Relaxed crystal structures

Y3Ni4Ge4 (Immm), relaxed in r2SCAN:
{"group": "Immm", "cell": {"a": 3.982, "b": 4.083, "c": 23.499}, "sites": [["Y", "2a", 0, 0, 0], ["Y", "4j", 0.5, 0, 0.3506], ["Ni", "4i", 0, 0, 0.2498], ["Ni", "4j", 0.5, 0, 0.0979], ["Ge", "4i", 0, 0, 0.4468], ["Ge", "4j", 0.5, 0, 0.1967]]}

Pa3Ni4Si4 (Immm), relaxed in r2SCAN:
{"group": "Immm", "cell": {"a": 3.957, "b": 3.957, "c": 22.921}, "sites": [["Pa", "2a", 0, 0, 0], ["Pa", "4j", 0.5, 0, 0.3507], ["Ni", "4i", 0, 0, 0.2492], ["Ni", "4j", 0.5, 0, 0.098], ["Si", "4i", 0, 0, 0.4486], ["Si", "4j", 0.5, 0, 0.1974]]}

Th3Ni4Si4 (Immm), relaxed in r2SCAN:
{"group": "Immm", "cell": {"a": 4.109, "b": 4.088, "c": 23.193}, "sites": [["Th", "2a", 0, 0, 0], ["Th", "4j", 0.5, 0, 0.3476], ["Ni", "4i", 0, 0, 0.2485], ["Ni", "4j", 0.5, 0, 0.0976], ["Si", "4i", 0, 0, 0.4476], ["Si", "4j", 0.5, 0, 0.1988]]}

Y3Ni4Si4 (Immm), relaxed in r2SCAN:
{"group": "Immm", "cell": {"a": 3.973, "b": 3.989, "c": 22.928}, "sites": [["Y", "2a", 0, 0, 0], ["Y", "4j", 0.5, 0, 0.3512], ["Ni", "4i", 0, 0, 0.2491], ["Ni", "4j", 0.5, 0, 0.0987], ["Si", "4i", 0, 0, 0.4478], ["Si", "4j", 0.5, 0, 0.1983]]}
